Relaxed point defects in MgZnS2 (P-4m2)

Each is one defect in a periodic cell, named by the atoms that it adds and removes. Nearby atoms may have rearranged, and its site needn't be the most stable one. Unless it was free, the lattice is the bulk crystal's, which may come from another functional.

Zn in place of one S atom (Mg12S23Zn13, charge +2), relaxed in r2SCAN:
48
Lattice="-3.9008 -7.8016 -5.5449 3.9008 -7.8016 5.5449 -7.8016 3.9008 5.5449" pbc="T T T"
Zn -3.878 -7.044 -3.157
Zn -6.138 -5.786 -2.65
S -1.969 -11.738 -1.464
S -5.789 -7.798 -1.476
S -2.01 -7.803 -1.463
S -5.837 -3.9 -1.432
S -1.949 -3.86 -1.433
Mg -7.799 -7.806 0.021
Mg 0.007 -7.803 0.046
Mg -7.805 -3.907 0.022
Mg -3.899 -3.931 0.041
Mg -3.911 -7.803 0.127
S -0.031 -5.819 1.432
S -3.898 -1.957 1.449
S -7.741 -1.941 1.444
S -3.894 -9.785 1.461
S -0.031 -9.799 1.47
S -7.777 -5.857 1.461
S -3.916 -5.848 1.507
S 0 -1.847 1.497
Zn -5.85 -9.753 2.739
Zn -1.98 -9.748 2.794
Zn -9.689 -5.916 2.756
Zn -5.852 -5.864 2.82
Zn -1.949 -5.851 2.787
Zn -2.009 -2.017 2.774
Zn -5.803 -1.941 2.806
Zn -9.427 -1.869 2.935
S -5.802 -11.705 4.05
S 1.907 -7.789 4.039
S -5.841 -7.848 4.115
S -1.945 -7.806 4.072
S -5.888 -3.898 4.097
S -1.968 -3.906 4.101
S -5.831 0.019 4.106
Mg -7.809 -7.677 5.431
Mg -3.872 -7.785 5.535
Mg -0.011 -7.834 5.523
Mg -3.928 -3.901 5.543
Mg -0.024 -3.897 5.532
Mg -7.776 0.04 5.557
S -3.916 -5.852 6.992
S -0.036 -5.869 6.958
S -3.898 -1.951 6.994
Zn -5.869 -1.953 8.248
Zn -1.98 -5.871 8.292
Zn -5.855 -5.843 8.276
Mg -3.903 -4.015 10.855

Zn in place of one S atom (Mg12S23Zn13, charge +4), loosely relaxed in r2SCAN:
48
Lattice="-3.9008 -7.8016 -5.5449 3.9008 -7.8016 5.5449 -7.8016 3.9008 5.5449" pbc="T T T"
Zn -3.906 -8.079 -2.589
Zn -6.418 -5.706 -2.479
S -2.001 -11.721 -1.525
S -5.804 -7.736 -1.489
S -1.995 -7.748 -1.488
S -5.837 -3.838 -1.442
S -1.934 -3.796 -1.413
Mg -3.907 -11.636 -0.01
Mg -3.908 -3.88 0.016
Mg -7.78 -3.834 0.04
Mg 0.077 -7.819 0.157
Mg -3.906 -7.682 0.278
S -3.907 -9.735 1.441
S -7.689 -5.826 1.408
S -7.741 -1.881 1.441
S -3.961 -1.908 1.417
S -0.002 -1.871 1.414
S -0.071 -9.839 1.457
S -0.043 -5.826 1.465
S -3.877 -5.716 1.542
Zn -5.849 -9.723 2.736
Zn -9.543 -6.012 2.662
Zn -2.185 -2.139 2.748
Zn -2.014 -9.694 2.775
Zn -5.798 -5.798 2.83
Zn -1.942 -5.831 2.835
Zn -5.823 -1.919 2.813
Zn -9.205 -1.798 3.093
S -5.725 -11.675 4.023
S 1.852 -7.783 3.994
S -5.795 -7.798 4.061
S -1.963 -7.784 4.071
S -5.917 -3.855 4.118
S -1.962 -3.887 4.134
S -5.814 0.065 4.092
Mg -7.795 -7.478 5.216
Mg -0.032 -7.799 5.496
Mg -3.878 -7.724 5.538
Mg -3.941 -3.887 5.545
Mg -7.749 -0.082 5.525
Mg -3.951 -0.025 5.618
S -0.027 -5.834 6.911
S -3.922 -5.814 7.014
S -3.885 -1.953 7
Zn -5.9 -5.828 8.212
Zn -1.949 -5.835 8.238
Zn -5.847 -1.962 8.22
Mg -3.896 -4.405 10.472

Zn in place of one S atom (Mg12S23Zn13, charge -2), relaxed in r2SCAN:
48
Lattice="-3.9008 -7.8016 -5.5449 3.9008 -7.8016 5.5449 -7.8016 3.9008 5.5449" pbc="T T T"
Zn -3.877 -5.875 -3.695
Zn -5.982 -5.784 -2.81
Zn -1.96 -9.666 -2.743
S -2.026 -11.691 -1.558
S -5.938 -7.881 -1.364
S -1.786 -7.889 -1.275
S -1.831 -3.853 -1.286
S -6.023 -3.812 -1.324
Mg -3.89 -7.796 -0.088
Mg -3.933 -3.941 -0.097
Mg -7.802 -7.827 0.1
Mg -7.933 -3.826 0.127
Mg 0.057 -3.777 0.157
S -0.021 -10.073 1.433
S -3.91 -9.767 1.402
S -3.891 -5.864 1.41
S 0.014 -5.892 1.427
S -3.838 -2.002 1.447
S 0.026 -1.688 1.443
S -7.799 -5.837 1.492
S -7.635 -1.918 1.579
Zn -1.941 -5.879 2.74
Zn 1.892 -9.889 2.782
Zn -5.824 -9.793 2.773
Zn -1.972 -9.819 2.754
Zn -5.808 -5.859 2.759
Zn 1.912 -5.91 2.814
Zn -5.714 -1.96 2.839
Zn -1.907 -1.918 2.779
Zn -9.639 -1.97 2.869
S -5.851 -11.762 4.045
S 1.842 -7.9 4.023
S -5.801 -7.813 4.04
S -1.968 -7.828 4.048
S -5.78 -3.942 4.133
S -1.914 -3.925 4.056
S -5.837 -0.021 4.191
Mg -7.857 -11.346 5.375
Mg -7.845 -8.219 5.372
Mg -3.905 -7.871 5.564
Mg -0.034 -7.84 5.556
Mg 0.021 -3.957 5.55
Mg -3.826 -3.933 5.56
Mg -7.68 -4.095 5.682
S -3.97 -5.896 6.989
S -0.203 -5.897 6.985
S -3.919 -2.008 7.047
Zn -2.057 -5.93 8.351

Zn in place of one S atom (Mg12S23Zn13, charge -4), relaxed in r2SCAN:
48
Lattice="-3.9008 -7.8016 -5.5449 3.9008 -7.8016 5.5449 -7.8016 3.9008 5.5449" pbc="T T T"
Mg -3.974 -7.735 -5.37
Zn -3.913 -6.272 -3.315
S -1.833 -11.758 -1.435
S -5.871 -7.989 -1.412
S -1.827 -7.938 -1.393
S -6.101 -3.619 -1.264
S -1.816 -3.558 -1.255
Mg -3.942 -4.727 -1.043
Mg -3.86 -7.904 -0.136
Mg -3.786 -11.771 0.004
Mg -7.73 -7.827 0.008
Mg -7.993 -3.782 0.173
Mg -0.002 -12.054 0.433
S -3.875 -5.888 1.266
S -3.963 -9.784 1.439
S -7.76 -5.857 1.43
S 0.022 -5.923 1.422
S -3.798 -2.061 1.381
S -0.038 -9.705 1.515
S 0.118 -2.066 1.513
S -7.628 -1.86 1.581
Zn -1.993 -12.799 2.208
Zn -9.785 -1.044 2.261
Zn -5.753 -5.905 2.678
Zn -1.988 -5.861 2.677
Zn -5.622 -1.955 2.73
Zn -1.924 -1.989 2.723
Zn -5.883 -9.755 2.805
Zn -2.016 -9.678 2.787
Zn 1.889 -9.621 2.802
Zn 1.925 -5.847 2.813
Zn -9.67 -5.902 2.857
S -5.959 -11.719 4.126
S -5.915 -7.795 4.075
S -2.035 -7.723 4.099
S -1.862 -3.972 4.064
S -5.734 -3.946 4.056
S -5.792 -0.022 4.131
S 1.89 -7.731 4.151
Mg -7.713 -3.989 5.507
Mg -3.802 -3.904 5.509
Mg -0.065 -7.864 5.61
Mg -4.02 -7.822 5.587
Mg -7.708 -0.035 5.599
S -0.238 -5.878 6.986
S -3.975 -5.804 6.996
S -3.938 -1.988 7.004
Zn -2.061 -5.859 8.366

Zn in place of one S atom (Mg12S23Zn13, charge +3, atomic moments summing to 0.4 μB), relaxed in r2SCAN:
48
Lattice="-3.9008 -7.8016 -5.5449 3.9008 -7.8016 5.5449 -7.8016 3.9008 5.5449" pbc="T T T"
Zn -3.893 -7.458 -2.966
Zn -6.303 -5.778 -2.546
S -1.982 -11.745 -1.484
S -5.776 -7.795 -1.493
S -2.021 -7.8 -1.478
S -5.831 -3.892 -1.438
S -1.95 -3.848 -1.437
Mg -7.794 -3.881 0.025
Mg -3.899 -3.915 0.033
Mg 0.039 -7.777 0.093
Mg -3.91 -7.78 0.181
S -7.75 -5.843 1.448
S -0.036 -5.793 1.443
S -7.74 -1.92 1.439
S -3.911 -1.944 1.441
S -3.897 -9.777 1.461
S -0.046 -9.781 1.47
S -3.889 -5.812 1.501
S -0.003 -1.844 1.51
Zn -5.853 -9.739 2.735
Zn -9.633 -5.962 2.74
Zn -1.994 -9.734 2.793
Zn -5.814 -5.823 2.804
Zn -1.949 -5.848 2.805
Zn -2.074 -2.079 2.782
Zn -5.806 -1.931 2.804
Zn -9.3 -1.869 3.031
S -5.779 -11.694 4.04
S 1.891 -7.785 4.023
S -5.813 -7.816 4.075
S -1.949 -7.802 4.069
S -5.904 -3.877 4.1
S -1.97 -3.913 4.122
S -5.825 0.038 4.096
Mg -7.794 -7.512 5.301
Mg -3.872 -7.76 5.531
Mg -0.02 -7.831 5.511
Mg -3.94 -3.898 5.54
Mg -0.019 -3.878 5.536
Mg -7.771 0.014 5.53
Mg -3.927 -0.005 5.587
S -0.043 -5.864 6.935
S -3.924 -5.838 6.996
S -3.889 -1.949 6.986
Zn -5.855 -1.961 8.225
Zn -1.982 -5.857 8.269
Zn -5.862 -5.839 8.258
Mg -3.901 -4.136 10.747

Zn in place of one S atom (Mg12S23Zn13, charge -1, atomic moments summing to 0.4 μB), relaxed in r2SCAN:
48
Lattice="-3.9008 -7.8016 -5.5449 3.9008 -7.8016 5.5449 -7.8016 3.9008 5.5449" pbc="T T T"
Zn -3.842 -5.866 -3.636
Zn -6.065 -5.823 -2.978
Zn -1.921 -9.703 -2.732
S -2.01 -11.723 -1.52
S -5.889 -7.8 -1.438
S -5.942 -3.917 -1.412
S -1.814 -7.873 -1.315
S -1.85 -3.887 -1.319
Mg -0.075 -15.383 -0.075
Mg -0.065 -11.965 -0.086
Mg -3.887 -7.796 -0.057
Mg -3.917 -3.942 -0.048
Mg -7.768 -7.813 0.057
Mg -7.847 -3.883 0.066
Mg 0.049 -3.814 0.13
S -3.919 -9.768 1.411
S -3.906 -5.873 1.449
S -0.001 -5.89 1.435
S -3.831 -1.987 1.444
S -0.021 -10 1.471
S -7.781 -5.854 1.491
S -7.584 -1.955 1.508
S 0.044 -1.753 1.471
Zn 1.905 -9.859 2.818
Zn -5.831 -9.78 2.77
Zn -1.993 -9.829 2.774
Zn -5.824 -5.881 2.801
Zn -1.946 -5.879 2.756
Zn 1.92 -5.897 2.763
Zn -9.531 -1.986 2.797
Zn -5.706 -1.964 2.84
Zn -1.91 -1.912 2.784
S -1.985 -7.841 4.048
S -5.873 -11.717 4.099
S -5.841 -7.841 4.099
S 1.865 -7.849 4.056
S -5.795 -3.939 4.132
S -1.94 -3.909 4.054
S -5.832 -0.02 4.181
Mg -0.057 -7.835 5.545
Mg -0.015 -3.938 5.536
Mg -3.904 -7.852 5.573
Mg -3.847 -3.934 5.566
Mg -7.705 -4.054 5.658
S -3.986 -5.886 7.01
S -0.281 -5.88 6.965
S -3.902 -1.988 7.025
Zn -2.102 -5.899 8.396

Zn in place of one S atom (Mg12S23Zn13, charge -3, atomic moments summing to 0.4 μB), loosely relaxed in r2SCAN:
48
Lattice="-3.9008 -7.8016 -5.5449 3.9008 -7.8016 5.5449 -7.8016 3.9008 5.5449" pbc="T T T"
Zn -3.894 -6.04 -3.461
S -1.885 -11.714 -1.407
S -5.93 -7.926 -1.447
S -6.169 -3.69 -1.357
S -1.768 -7.87 -1.343
S -1.742 -3.639 -1.289
Mg -3.951 -4.625 -0.998
Mg -3.885 -7.842 -0.19
Mg -7.754 -7.813 0.033
Mg -0.055 -15.441 0.138
Mg -8.008 -3.796 0.162
Mg 0.013 -12.053 0.267
S -3.899 -5.86 1.255
S -3.83 -2.066 1.327
S -3.965 -9.745 1.392
S 0.052 -5.9 1.449
S -0.019 -9.825 1.518
S -7.77 -5.843 1.461
S 0.11 -1.952 1.526
S -7.599 -1.845 1.528
Zn -2.143 -13.248 2.476
Zn -1.993 -5.836 2.641
Zn -5.755 -5.874 2.701
Zn -5.616 -1.942 2.739
Zn -1.967 -1.943 2.686
Zn -9.595 -1.563 2.676
Zn -5.864 -9.75 2.803
Zn -2.032 -9.707 2.752
Zn 1.921 -9.673 2.809
Zn -9.671 -5.833 2.881
Zn 1.943 -5.845 2.859
S -1.996 -7.733 4.033
S -1.925 -3.93 4.016
S -5.955 -11.713 4.105
S -5.883 -7.79 4.097
S 1.909 -7.77 4.139
S -5.753 -3.92 4.065
S -5.794 -0.004 4.125
Mg -3.931 -7.797 5.533
Mg -3.825 -3.878 5.518
Mg 0.011 -3.916 5.498
Mg -0.056 -7.861 5.568
Mg -7.671 -4.011 5.592
Mg -7.668 0.024 5.662
S -0.273 -5.847 6.929
S -3.974 -5.816 6.972
S -3.932 -1.969 7.031
Zn -2.078 -5.853 8.366
